Relaxed point defects in K2Zn2O3 (P21/c)

Each is one defect in a periodic cell, named by the atoms that it adds and removes. Nearby atoms may have rearranged, and its site needn't be the most stable one. Unless it was free, the lattice is the bulk crystal's, which may come from another functional.

One interstitial Ni atom (K24NiO36Zn24, charge +4), loosely relaxed in r2SCAN:
85
Lattice="0.6583 0 11.5359 8.4194 -6.1552 -5.7859 8.4194 6.1552 -5.7859" pbc="T T T"
K 14.267 -0.787 -8.2
O 12.715 2.178 -7.471
O 11.507 -1.053 -6.916
Zn 12.51 0.707 -6.303
K 9.626 -3.846 -6.197
K 9.735 2.411 -6.145
O 8.429 6.133 -5.769
Zn 10.041 -0.658 -5.658
O 13.878 -0.401 -5.395
Zn 15.946 -0.755 -5.293
Ni 12.237 -1.133 -4.551
O 11.431 0.656 -4.607
O 10.517 -1.917 -4.216
O 10.051 3.945 -4.004
Zn 11.214 -3.673 -3.481
O 12.913 -2.467 -3.428
K 8.438 0.754 -3.36
Zn 5.352 2.325 -3.395
K 8.382 -5.332 -3.339
Zn 5.417 -3.731 -3.337
K 14.222 0.876 -3.204
Zn 11.182 2.468 -3.166
O 7.199 -3.024 -2.89
O 12.927 3.072 -2.858
O 7.061 3.063 -2.835
K 5.885 -0.725 -2.521
Zn 8.802 3.836 -2.478
Zn 8.849 -2.418 -2.204
K 11.497 -0.594 -2.1
O 4.05 1.96 -1.943
O 10.153 -3.862 -1.806
O 10.021 2.138 -1.628
O 14.55 -0.83 -1.186
O 8.593 5.353 -1.197
O 2.895 -0.982 -1.127
O 8.838 -0.831 -1.102
Zn 4.03 0.558 -0.539
K 7.574 2.072 -0.537
K 6.916 -4.014 -0.433
Zn 15.776 0.722 -0.432
K 12.941 2.315 -0.352
Zn 9.974 0.705 -0.177
O 5.853 0.081 -0.054
K 5.19 3.217 -0.137
O 11.705 0.061 0.273
Zn 7.545 -0.755 0.434
K 10.389 3.934 0.416
K 4.605 -2.262 0.466
K 10.486 -2.325 0.467
Zn 1.744 -0.691 0.467
Zn 13.475 -0.639 0.517
O 8.624 -5.311 1.127
O 2.958 0.929 1.149
O 14.664 0.878 1.21
O 8.722 0.766 1.327
O 7.351 -2.308 1.627
O 7.513 3.845 1.634
O 13.313 -2.231 1.67
Zn 8.56 -3.799 2.417
K 5.757 0.921 2.361
Zn 8.622 2.359 2.51
K 11.499 0.731 2.666
O 10.314 -3.118 2.871
O 10.373 3.08 2.891
Zn 12.1 -2.52 3.224
Zn 6.318 3.948 3.208
Zn 6.254 -2.366 3.314
K 8.95 -0.924 3.265
K 3.333 -0.726 3.28
Zn 12.138 3.756 3.256
K 9.068 5.328 3.325
O 7.277 2.318 4.006
O 7.461 -3.891 4.103
O 6.118 -0.802 4.495
Zn 7.267 0.757 5.212
K 4.555 2.359 5.19
Zn 1.438 0.707 5.305
O 9.053 0.128 5.629
O 3.214 0.085 5.704
K 7.714 -2.174 6.181
Zn 4.961 -0.627 6.159
K 7.764 3.858 6.192
O 6.164 0.873 6.844
O 4.912 -2.164 7.476
K 3.026 0.654 8.196

One interstitial Ni atom (K24NiO36Zn24), loosely relaxed in r2SCAN:
85
Lattice="0.6583 0 11.5359 8.4194 -6.1552 -5.7859 8.4194 6.1552 -5.7859" pbc="T T T"
K 14.253 -0.844 -8.276
O 12.761 2.295 -7.493
O 11.405 -0.741 -7.18
K 9.699 -4.097 -6.363
Zn 12.504 0.733 -6.27
K 9.586 2.362 -6.197
O 14.222 -0.021 -5.818
O 8.39 6.046 -5.765
Zn 10.166 -0.613 -5.598
K 13.002 -2.299 -5.406
Zn 15.95 -0.737 -5.364
O 10.536 -2.254 -4.652
O 11.277 0.925 -4.705
O 10.034 3.938 -4.062
Ni 8.921 -2.634 -3.996
Zn 11.134 -3.776 -3.378
K 8.418 0.687 -3.351
Zn 11.179 2.382 -3.368
K 8.421 -5.482 -3.276
Zn 5.472 -3.777 -3.348
K 14.197 0.756 -3.333
Zn 5.354 2.335 -3.344
O 7.316 -3.073 -2.99
O 12.885 -3.06 -2.886
O 7.111 3 -2.911
O 12.934 3.047 -2.932
K 11.597 -0.772 -2.596
K 5.936 -0.824 -2.477
Zn 8.846 3.714 -2.47
Zn 8.967 -2.499 -1.841
O 4.185 2.205 -1.72
O 10.012 2.169 -1.743
O 10.137 -4.004 -1.494
O 2.913 -0.854 -1.205
O 14.599 -0.851 -1.233
O 8.733 5.218 -1.164
O 8.755 -0.827 -1.031
Zn 15.768 0.685 -0.458
K 12.953 2.286 -0.478
K 6.927 -3.903 -0.394
Zn 4.074 0.687 -0.438
Zn 9.932 0.713 -0.411
K 7.093 2.281 -0.436
O 11.706 0.042 -0.088
O 5.833 0.004 -0.028
K 4.499 -2.231 0.44
Zn 1.75 -0.723 0.443
Zn 13.428 -0.706 0.362
K 10.368 3.77 0.39
K 10.597 -2.205 0.51
Zn 7.559 -0.642 0.525
O 8.624 -5.307 1.201
O 2.934 0.772 1.219
O 8.752 0.907 1.2
O 14.592 0.851 1.163
O 13.285 -2.255 1.615
O 7.447 -2.217 1.685
O 7.431 3.918 1.694
Zn 8.596 -3.761 2.43
K 5.713 0.856 2.418
K 11.726 0.906 2.361
Zn 8.61 2.404 2.476
O 10.362 -3.09 2.854
O 10.391 3.095 2.877
Zn 6.239 -2.366 3.241
K 9.161 -0.777 3.235
Zn 12.129 -2.387 3.286
Zn 6.228 3.772 3.301
Zn 12.163 3.78 3.281
K 9.086 5.353 3.275
K 3.243 -0.815 3.365
O 7.403 -3.955 4.034
O 7.397 2.238 4.048
O 6.037 -0.807 4.482
Zn 7.269 0.704 5.273
K 4.435 2.189 5.306
Zn 1.447 0.604 5.466
O 9.027 0.024 5.662
O 3.181 -0.119 5.858
K 7.519 -2.248 6.001
Zn 4.96 -0.713 6.201
K 7.729 3.836 6.182
O 6.124 0.813 6.928
O 4.953 -2.249 7.455
K 3.216 0.78 8.246

One interstitial Ni atom (K24NiO36Zn24, charge +1, atomic moments summing to 1 μB), loosely relaxed in r2SCAN:
85
Lattice="0.6583 0 11.5359 8.4194 -6.1552 -5.7859 8.4194 6.1552 -5.7859" pbc="T T T"
K 14.326 -0.755 -8.312
O 12.722 2.266 -7.492
O 11.38 -0.809 -7.021
Zn 12.552 0.728 -6.254
K 9.576 -3.856 -6.188
K 9.588 2.222 -6.196
O 14.283 0.008 -5.847
O 8.367 -0.275 -5.604
K 13.036 -2.277 -5.405
Zn 10.319 -0.662 -5.385
Zn 16.021 -0.68 -5.388
O 11.349 0.897 -4.642
Ni 8.206 -1.723 -4.324
O 10.152 -2.175 -4.088
O 10.038 3.919 -4.12
K 8.447 -5.312 -3.379
Zn 11.254 -3.779 -3.354
K 14.163 0.721 -3.379
Zn 11.193 2.408 -3.362
Zn 5.391 -3.753 -3.315
Zn 5.38 2.408 -3.307
K 8.424 0.918 -3.234
O 7.261 -2.945 -3.097
O 7.125 3.11 -2.868
O 12.954 3.058 -2.95
K 11.74 -0.773 -2.468
K 5.832 -0.738 -2.466
Zn 8.885 3.819 -2.475
Zn 9.01 -2.366 -2.216
O 10.089 -3.901 -1.702
O 4.208 2.228 -1.696
O 10.078 2.267 -1.678
O 14.56 -0.928 -1.213
O 2.939 -0.838 -1.21
O 8.768 5.341 -1.241
O 8.794 -0.805 -1.136
Zn 15.737 0.574 -0.565
K 7.077 -3.856 -0.495
K 12.743 2.287 -0.498
Zn 4.07 0.721 -0.419
Zn 9.935 0.728 -0.406
K 7.117 2.301 -0.41
O 5.831 0.024 0
O 11.675 -0.003 -0.011
K 4.546 -2.25 0.395
Zn 1.743 -0.711 0.39
Zn 7.583 -0.651 0.441
Zn 13.427 -0.675 0.424
K 10.356 3.936 0.449
K 10.463 -2.254 0.478
O 8.747 -5.288 1.111
O 14.586 0.935 1.099
O 2.862 0.863 1.177
O 8.76 0.865 1.207
O 7.508 -2.22 1.626
O 13.305 -2.198 1.681
O 7.512 3.946 1.692
Zn 8.652 -3.794 2.381
K 11.662 0.813 2.437
K 5.817 0.821 2.451
Zn 8.65 2.372 2.466
O 4.571 3.089 2.848
O 10.373 -3.075 2.897
O 10.4 3.065 2.907
Zn 6.276 -2.4 3.133
K 9.173 5.393 3.243
Zn 12.135 -2.39 3.305
K 3.288 -0.793 3.281
K 9.094 -0.811 3.349
Zn 6.333 3.746 3.289
Zn 12.137 3.792 3.29
O 7.41 -4.104 3.87
O 7.513 2.141 4.106
O 6.127 -0.859 4.484
Zn 1.505 0.71 5.319
K 4.526 2.327 5.329
Zn 7.305 0.604 5.354
O 3.245 0.03 5.74
O 9.058 6.103 5.73
K 7.034 -2.743 5.883
Zn 4.968 -0.648 6.176
K 7.796 3.838 6.187
O 6.138 0.877 6.944
O 4.878 -2.204 7.438
K 3.245 0.824 8.218

One interstitial Ni atom (K24NiO36Zn24, charge +3, atomic moments summing to 1 μB), loosely relaxed in r2SCAN:
85
Lattice="0.6583 0 11.5359 8.4194 -6.1552 -5.7859 8.4194 6.1552 -5.7859" pbc="T T T"
K 14.271 -0.767 -8.202
O 12.713 2.183 -7.482
O 11.584 -1.087 -6.719
Zn 12.53 0.763 -6.261
K 9.615 -3.858 -6.192
K 9.742 2.437 -6.158
O 8.422 6.114 -5.778
Zn 9.989 -0.608 -5.625
O 13.903 -0.401 -5.437
Zn 15.98 -0.769 -5.301
Ni 12.206 -1.215 -4.712
O 11.415 0.669 -4.606
O 10.485 -1.948 -4.261
O 10.045 3.934 -4.01
Zn 11.198 -3.677 -3.475
O 12.9 -2.484 -3.477
K 8.376 -5.318 -3.36
Zn 5.411 -3.726 -3.355
K 8.416 0.789 -3.362
Zn 5.342 2.343 -3.373
K 14.205 0.848 -3.224
Zn 11.183 2.461 -3.171
O 7.185 -3.008 -2.886
O 12.932 3.064 -2.883
O 7.059 3.082 -2.803
K 5.851 -0.714 -2.501
Zn 8.803 3.849 -2.485
Zn 8.826 -2.405 -2.179
K 11.515 -0.613 -2.156
O 4.051 1.965 -1.899
O 10.144 -3.837 -1.787
O 10.035 2.143 -1.623
O 14.556 -0.843 -1.206
O 8.609 5.38 -1.214
O 2.893 -0.989 -1.14
O 8.826 -0.809 -1.115
K 7.634 1.992 -0.574
Zn 4.016 0.568 -0.511
Zn 15.775 0.716 -0.452
K 6.934 -4.025 -0.431
K 12.957 2.304 -0.37
Zn 10.016 0.683 -0.185
K 5.32 3.179 -0.139
O 5.856 0.097 -0.035
O 11.733 0.053 0.238
K 10.419 3.926 0.412
K 4.618 -2.254 0.457
K 10.483 -2.297 0.501
Zn 7.544 -0.76 0.453
Zn 1.737 -0.702 0.46
Zn 13.488 -0.64 0.515
O 8.642 -5.319 1.146
O 2.937 0.905 1.182
O 14.68 0.877 1.212
O 8.765 0.732 1.336
O 7.345 -2.333 1.611
O 7.511 3.821 1.603
O 13.304 -2.205 1.714
Zn 8.567 -3.794 2.434
K 5.716 0.936 2.354
Zn 8.619 2.332 2.495
K 11.505 0.644 2.674
O 10.307 -3.056 2.911
O 10.39 3.025 2.862
Zn 12.135 3.746 3.24
Zn 6.301 3.944 3.177
Zn 12.118 -2.544 3.294
Zn 6.248 -2.376 3.304
K 8.862 -0.913 3.296
K 3.329 -0.737 3.289
K 9.088 5.284 3.33
O 7.268 2.324 3.99
O 7.456 -3.879 4.111
O 6.105 -0.793 4.474
Zn 7.228 0.786 5.208
K 4.54 2.404 5.221
Zn 1.441 0.724 5.312
O 9.025 0.183 5.628
O 3.217 0.127 5.706
K 7.693 -2.159 6.181
Zn 4.954 -0.6 6.157
K 7.756 3.855 6.196
O 6.154 0.888 6.86
O 4.913 -2.157 7.455
K 3.023 0.69 8.205

One interstitial Co atom (CoK24O36Zn24, charge +3, atomic moments summing to 3.8 μB), loosely relaxed in r2SCAN:
85
Lattice="0.6583 0 11.5359 8.4194 -6.1552 -5.7859 8.4194 6.1552 -5.7859" pbc="T T T"
K 14.254 -0.766 -8.299
O 12.636 2.272 -7.485
O 11.348 -0.817 -7.018
K 9.572 -3.795 -6.227
Zn 12.526 0.76 -6.241
K 9.694 2.261 -6.237
O 14.284 0.051 -5.845
O 8.448 -0.03 -5.737
K 13.051 -2.143 -5.496
Zn 16.019 -0.674 -5.419
Zn 10.227 -0.64 -5.355
O 11.374 0.863 -4.604
O 10.08 3.921 -4.114
O 10.071 -2.129 -4.035
K 14.299 0.806 -3.377
Zn 5.396 2.447 -3.386
K 8.307 -5.358 -3.304
Zn 5.374 -3.754 -3.331
K 8.454 0.885 -3.347
Zn 11.245 2.369 -3.334
Zn 10.946 -3.629 -3.197
O 7.108 -3.048 -2.872
O 13.009 3.038 -2.931
O 7.124 3.124 -2.884
Zn 8.796 -2.291 -2.454
K 11.859 -0.767 -2.529
Zn 8.887 3.81 -2.489
K 5.961 -0.773 -2.426
O 4.18 2.303 -1.774
O 10.065 2.286 -1.716
O 9.935 -3.848 -1.624
O 14.522 -0.959 -1.31
O 2.817 -0.868 -1.218
O 8.7 -0.747 -1.24
O 8.791 5.321 -1.225
Zn 3.822 0.672 -1.012
Zn 15.715 0.692 -0.478
Zn 9.993 0.771 -0.489
K 7.175 2.241 -0.463
K 7.108 -3.861 -0.423
K 12.892 2.332 -0.42
O 11.687 0.003 -0.092
O 5.363 0.364 0.278
K 10.615 -2.319 0.384
K 4.578 -2.249 0.428
Zn 1.617 -0.799 0.399
Zn 13.428 -0.682 0.368
K 10.42 3.942 0.395
Zn 7.991 -0.845 0.499
O 14.555 0.877 1.121
O 8.752 -5.286 1.169
O 8.809 0.84 1.174
O 2.636 0.894 1.3
Co 4.359 1.287 1.386
O 13.28 -2.215 1.605
O 7.472 3.903 1.623
O 7.445 -2.151 1.719
Zn 8.634 -3.757 2.413
K 11.695 0.83 2.384
Zn 8.698 2.411 2.418
K 6.571 0.378 2.628
O 4.621 2.591 2.576
O 10.369 -3.05 2.843
O 10.397 3.104 2.846
Zn 12.107 -2.316 3.227
Zn 12.141 3.753 3.246
Zn 6.467 3.722 3.282
K 9.116 5.389 3.267
Zn 6.302 -2.473 3.417
K 3.311 -0.902 3.36
K 9.303 -0.793 3.388
O 7.495 -3.963 4.049
O 7.512 2.207 4.097
O 6.207 -0.943 4.682
K 4.67 2.254 5.23
Zn 1.492 0.692 5.325
Zn 7.373 0.666 5.459
O 9.046 -6.132 5.736
O 3.287 0.076 5.688
K 7.811 -2.305 6.21
Zn 4.996 -0.674 6.225
K 7.813 3.888 6.178
O 6.157 0.868 6.996
O 4.917 -2.168 7.492
K 3.078 0.868 8.041

One interstitial Co atom (CoK24O36Zn24, charge +1, atomic moments summing to 2 μB), loosely relaxed in r2SCAN:
85
Lattice="0.6583 0 11.5359 8.4194 -6.1552 -5.7859 8.4194 6.1552 -5.7859" pbc="T T T"
K 14.231 -0.771 -8.288
O 12.595 2.221 -7.522
O 11.337 -0.85 -6.989
K 9.692 2.247 -6.275
K 9.772 -3.901 -6.154
Zn 12.514 0.731 -6.246
O 8.413 0.011 -5.775
O 14.283 0.056 -5.847
K 13.107 -2.157 -5.523
Zn 16.02 -0.676 -5.41
Zn 10.173 -0.63 -5.375
O 11.353 0.85 -4.621
O 10.012 3.858 -4.139
O 9.85 -2.036 -4
Zn 5.314 -3.772 -3.373
K 14.303 0.787 -3.373
Zn 11.22 2.372 -3.362
K 8.293 -5.383 -3.308
K 8.418 0.883 -3.347
Zn 5.368 2.419 -3.341
Zn 10.669 -3.442 -3.014
O 12.99 3.032 -2.956
O 7.036 -3.078 -2.908
O 7.098 3.124 -2.862
K 5.829 -0.757 -2.566
K 11.826 -0.743 -2.532
Zn 8.872 3.782 -2.47
Zn 8.586 -2.172 -2.391
O 4.196 2.222 -1.724
O 10.07 2.276 -1.72
O 9.716 -3.794 -1.468
O 2.913 -0.859 -1.279
O 14.58 -0.906 -1.252
O 8.754 -0.706 -1.212
O 8.795 5.317 -1.224
Zn 4.147 0.625 -0.603
Zn 15.746 0.67 -0.483
Zn 9.951 0.772 -0.452
K 12.941 2.297 -0.477
K 7.075 -3.842 -0.4
K 7.113 2.252 -0.425
O 11.688 0.015 -0.089
O 0.005 0.001 0.001
O 5.858 -0.039 -0.043
Zn 1.692 -0.86 0.317
K 4.541 -2.27 0.392
Zn 7.618 -0.719 0.372
Zn 13.418 -0.688 0.386
K 10.443 3.917 0.39
K 10.392 -2.181 0.496
O 2.939 0.53 1.077
O 14.571 0.849 1.13
O 8.712 -5.296 1.21
O 8.785 0.848 1.182
O 13.262 -2.208 1.648
O 7.537 3.953 1.641
O 7.5 -2.17 1.713
Co 3.938 1.705 1.853
K 11.636 0.794 2.398
Zn 8.689 2.397 2.402
Zn 8.626 -3.767 2.456
K 6.316 0.526 2.498
O 4.763 2.969 2.715
O 10.4 3.091 2.831
O 10.366 -3.095 2.929
Zn 12.135 3.772 3.24
Zn 6.301 -2.435 3.321
Zn 12.113 -2.38 3.281
K 3.255 -0.916 3.344
K 9.178 -0.8 3.325
Zn 6.481 3.773 3.298
K 9.172 5.39 3.266
O 7.445 -3.964 4.061
O 7.532 2.222 4.075
O 6.205 -0.917 4.618
K 4.55 2.334 5.272
Zn 1.47 0.7 5.395
Zn 7.335 0.697 5.371
O 3.259 0.087 5.714
K 7.868 -2.323 6.151
Zn 4.986 -0.671 6.161
K 7.834 3.86 6.193
O 6.121 0.911 6.921
O 4.857 -2.206 7.401
K 3.22 0.832 8.175

One interstitial Co atom (CoK24O36Zn24, charge -1), loosely relaxed in r2SCAN:
85
Lattice="0.6583 0 11.5359 8.4194 -6.1552 -5.7859 8.4194 6.1552 -5.7859" pbc="T T T"
K 14.269 -0.773 -8.292
O 12.588 2.206 -7.513
O 11.325 -0.843 -6.983
K 9.715 2.228 -6.307
Zn 12.514 0.712 -6.237
K 9.837 -3.94 -6.087
O 14.288 0.044 -5.845
K 13.051 -2.195 -5.444
Zn 10.163 -0.65 -5.35
Zn 16.034 -0.676 -5.419
O 11.361 0.84 -4.61
O 9.969 3.793 -4.166
O 9.762 -1.991 -3.976
Zn 5.31 -3.777 -3.364
K 14.282 0.775 -3.36
Zn 5.36 2.418 -3.357
Zn 11.213 2.37 -3.364
K 8.364 -5.341 -3.343
K 8.422 0.868 -3.344
Zn 10.695 -3.494 -3.046
O 12.989 3.035 -2.963
O 7.008 -3.063 -2.881
O 7.096 3.106 -2.862
K 5.784 -0.74 -2.569
K 11.786 -0.794 -2.523
Zn 8.868 3.781 -2.48
Zn 8.599 -2.189 -2.368
O 4.216 2.216 -1.745
O 10.07 2.286 -1.707
O 9.669 -3.729 -1.437
O 2.923 -0.872 -1.335
O 8.789 5.344 -1.258
O 14.619 -0.882 -1.244
O 8.763 -0.693 -1.2
Zn 4.139 0.676 -0.478
Zn 15.754 0.666 -0.485
K 12.945 2.295 -0.486
K 7.051 -3.831 -0.387
Zn 9.95 0.775 -0.449
K 7.06 2.246 -0.415
O 5.889 -0.079 -0.087
O 11.698 0.029 -0.086
Zn 1.71 -0.875 0.306
K 4.511 -2.233 0.393
Zn 7.627 -0.726 0.383
Zn 13.435 -0.687 0.367
K 10.422 3.941 0.376
K 10.403 -2.17 0.513
O 2.947 0.374 1.074
O 14.573 0.854 1.141
O 8.712 -5.292 1.216
O 8.792 0.835 1.192
O 13.257 -2.196 1.644
O 7.604 3.957 1.618
O 7.516 -2.183 1.717
Co 3.981 1.679 1.843
K 11.65 0.768 2.401
Zn 8.698 2.395 2.392
Zn 8.632 -3.775 2.477
K 6.24 0.604 2.476
O 4.758 3.076 2.8
O 10.433 3.056 2.79
O 10.367 -3.09 2.96
Zn 12.152 3.772 3.214
Zn 6.3 -2.415 3.31
Zn 12.131 -2.392 3.311
K 3.231 -0.873 3.325
K 9.161 -0.804 3.334
Zn 6.459 3.774 3.261
K 9.201 5.366 3.258
O 7.431 -3.949 4.073
O 7.583 2.238 4.072
O 6.215 -0.898 4.594
K 4.513 2.318 5.231
Zn 7.337 0.717 5.344
Zn 1.464 0.752 5.37
O 9.072 0.032 5.749
O 3.23 0.076 5.745
O 9.078 6.126 5.732
Zn 4.982 -0.658 6.133
K 7.87 -2.302 6.17
K 7.837 3.852 6.187
O 6.12 0.917 6.897
O 4.867 -2.213 7.36
K 3.228 0.843 8.193

One interstitial Co atom (CoK24O36Zn24, atomic moments summing to 1 μB), loosely relaxed in r2SCAN:
85
Lattice="0.6583 0 11.5359 8.4194 -6.1552 -5.7859 8.4194 6.1552 -5.7859" pbc="T T T"
K 14.27 -0.761 -8.299
O 12.593 2.203 -7.526
O 11.331 -0.854 -6.975
K 9.707 2.238 -6.297
Zn 12.515 0.716 -6.244
K 9.836 -3.918 -6.091
O 8.415 0.027 -5.784
O 14.287 0.047 -5.847
K 13.084 -2.18 -5.48
Zn 16.029 -0.676 -5.413
Zn 10.166 -0.643 -5.35
O 11.357 0.853 -4.622
O 9.984 3.827 -4.16
O 9.804 -1.998 -3.966
Zn 5.315 -3.774 -3.375
K 14.29 0.777 -3.364
Zn 5.363 2.421 -3.352
Zn 11.213 2.376 -3.371
K 8.353 -5.354 -3.327
K 8.417 0.869 -3.345
Zn 10.689 -3.47 -2.98
O 12.988 3.034 -2.967
O 7.022 -3.071 -2.897
O 7.097 3.115 -2.868
K 5.801 -0.754 -2.581
K 11.798 -0.75 -2.526
Zn 8.868 3.782 -2.482
Zn 8.595 -2.182 -2.375
O 4.213 2.217 -1.736
O 10.069 2.281 -1.718
O 9.659 -3.737 -1.409
O 2.916 -0.879 -1.331
O 14.609 -0.896 -1.247
O 8.766 -0.696 -1.203
O 8.792 5.331 -1.242
Zn 4.157 0.646 -0.543
Zn 15.755 0.665 -0.488
Zn 9.953 0.774 -0.452
K 12.948 2.296 -0.489
K 7.055 -3.831 -0.388
K 7.093 2.249 -0.43
O 5.895 -0.064 -0.089
O 11.698 0.03 -0.083
Zn 1.712 -0.858 0.304
K 4.522 -2.244 0.387
Zn 7.633 -0.723 0.378
Zn 13.432 -0.686 0.37
K 10.43 3.924 0.379
K 10.402 -2.164 0.523
O 3.004 0.394 1.048
O 14.574 0.854 1.129
O 8.706 -5.298 1.226
O 8.79 0.845 1.186
O 7.558 3.953 1.628
O 7.514 -2.174 1.719
O 13.259 -2.192 1.652
Co 3.946 1.683 1.851
K 11.645 0.769 2.403
Zn 8.686 2.399 2.395
Zn 8.631 -3.772 2.476
K 6.27 0.565 2.478
O 4.705 3.077 2.778
O 10.417 3.06 2.799
O 10.366 -3.094 2.965
Zn 12.145 3.763 3.213
Zn 6.298 -2.422 3.31
Zn 12.125 -2.389 3.304
K 3.231 -0.901 3.345
K 9.171 -0.801 3.333
Zn 6.433 3.753 3.272
K 9.18 5.363 3.263
O 7.428 -3.956 4.066
O 7.553 2.224 4.067
O 6.208 -0.904 4.599
K 4.516 2.322 5.262
Zn 1.46 0.741 5.39
Zn 7.335 0.706 5.352
O 3.234 0.077 5.737
O 9.085 6.147 5.74
Zn 4.981 -0.659 6.142
K 7.876 -2.312 6.154
K 7.84 3.854 6.182
O 6.119 0.918 6.905
O 4.861 -2.214 7.366
K 3.216 0.836 8.19

One interstitial Co atom (CoK24O36Zn24, charge +2, atomic moments summing to 2.9 μB), loosely relaxed in r2SCAN:
85
Lattice="0.6583 0 11.5359 8.4194 -6.1552 -5.7859 8.4194 6.1552 -5.7859" pbc="T T T"
K 14.257 -0.771 -8.304
O 12.629 2.273 -7.475
O 11.323 -0.806 -7.036
K 9.568 -3.81 -6.254
Zn 12.513 0.755 -6.242
K 9.688 2.282 -6.222
O 8.446 -0.019 -5.755
O 14.274 0.046 -5.847
K 13.004 -2.118 -5.509
Zn 16.014 -0.669 -5.412
Zn 10.216 -0.645 -5.353
O 11.367 0.853 -4.597
O 10.05 -2.151 -4.062
O 10.093 3.935 -4.106
K 14.269 0.788 -3.373
Zn 5.388 2.433 -3.371
K 8.316 -5.351 -3.309
Zn 5.368 -3.751 -3.326
Zn 10.995 -3.713 -3.341
K 8.429 0.85 -3.329
Zn 11.235 2.37 -3.325
O 7.099 -3.044 -2.856
O 12.994 3.042 -2.914
O 7.128 3.114 -2.904
Zn 8.821 -2.327 -2.459
K 11.831 -0.837 -2.527
Zn 8.891 3.81 -2.5
K 5.884 -0.757 -2.381
O 4.17 2.283 -1.782
O 10.003 -3.871 -1.701
O 10.043 2.263 -1.72
O 14.53 -0.944 -1.297
O 2.841 -0.854 -1.229
O 8.679 -0.784 -1.227
O 8.774 5.322 -1.232
Zn 3.827 0.715 -0.795
Zn 9.956 0.743 -0.486
Zn 15.715 0.681 -0.476
K 7.163 2.297 -0.465
K 7.07 -3.843 -0.408
K 12.874 2.33 -0.417
O 11.669 -0.007 -0.096
O 17.468 0.019 -0.035
O 5.553 0.257 0.285
K 10.506 -2.297 0.368
K 4.548 -2.229 0.439
Zn 1.671 -0.738 0.419
Zn 13.414 -0.693 0.361
K 10.398 3.927 0.386
Zn 7.793 -0.757 0.458
O 8.75 -5.271 1.138
O 2.777 0.929 1.13
O 14.545 0.879 1.122
O 8.782 0.858 1.166
Co 4.661 1.358 1.413
O 13.283 -2.216 1.604
O 7.484 3.935 1.648
O 7.449 -2.145 1.724
Zn 8.63 -3.755 2.398
K 11.705 0.854 2.368
Zn 8.672 2.425 2.427
O 4.642 2.711 2.629
K 6.659 0.329 2.716
O 10.376 -3.07 2.821
O 10.385 3.102 2.85
Zn 12.113 -2.337 3.226
K 3.355 -0.809 3.276
Zn 6.399 3.7 3.276
Zn 12.124 3.768 3.27
K 9.116 5.406 3.269
Zn 6.302 -2.493 3.414
K 9.334 -0.791 3.353
O 7.497 -3.982 4.038
O 7.513 2.226 4.126
O 6.215 -0.996 4.731
K 4.6 2.258 5.24
Zn 1.498 0.698 5.297
Zn 7.367 0.678 5.484
O 3.27 0.035 5.69
K 7.844 -2.322 6.223
Zn 4.979 -0.704 6.23
K 7.816 3.9 6.175
O 6.134 0.859 6.993
O 4.895 -2.193 7.5
K 3.15 0.837 8.093
